Crystal record: CsNaMgSe2 (P-4m2)

CsNaMgSe2 was derived from CsKMgTe2 (P-4m2; itself a randomly generated crystal) by replacing Te by Se, then replacing K by Na.

Method
VASP relaxed the cell in PBEsol, with PBE PAW potentials (Na_pv, Mg, Se, Cs_sv), a 520 eV cutoff, Gaussian smearing of 0.02 eV. That geometry also served for the hybrid HSE06@PBE (GPAW). A copy was also relaxed with the machine-learned potential PET-OMat-S+D3(BJ) and r2SCAN (GPAW).

Computing times, on virtual CPUs of a shared Intel Xeon server
Method | k-points | One run
PBEsol (VASP) | 5×5×3 | not given
r2SCAN (GPAW) | 5×5×3 | 87 s on 2 CPUs
HSE06@PBE (GPAW) | 3×3×2 | 39 s on 2 CPUs
PET-OMat-S+D3(BJ) | n/a | under 1 s on 1 CPU
One run is the wall time to compute the 5-atom cell from scratch, at fixed geometry with those k-points, plus any analysis of its bands, orbitals and charges, which differs between methods.

A machine-learned potential finds that this structure, once disturbed, distorts and gains at least 277 meV per atom.

Structure
The crystal is tetragonal (P-4m2). Its primitive cell in POSCAR format:
CsNaMgSe2
1.0
4.7323 0 0
0 4.7323 0
0 0 7.1076
Mg Na Se Cs
1 1 2 1
Direct
0 0 0
0.5 0.5 0.5
0 0.5 0.8096
0.5 0 0.1904
0 0 0.5

Properties
Property | Method and value
Band gap (eV) | PBEsol gives 1.37, HSE06@PBE gives 2.31, r2SCAN gives 1.90
Formation energy (eV/atom) | PBEsol gives −0.796, PET-OMat-S+D3(BJ) gives −0.802, r2SCAN gives −0.969
Volume per atom (Å³) | PBEsol gives 31.83, PET-OMat-S+D3(BJ) gives 31.61, r2SCAN gives 32.50
Harmonic-mean electron mass (m_e) | PBEsol gives 0.230
Harmonic-mean hole mass (m_e) | PBEsol gives 1.24
Mean electronic permittivity | PBEsol gives 4.78

In PBEsol the gap is indirect; the valence edge is mainly Se p; the conduction edge is mainly Se s, Na s and Mg s.

Stability
At 0 K, PBEsol finds it unstable, with imaginary vibration at the zone centre (down to 49i cm⁻¹).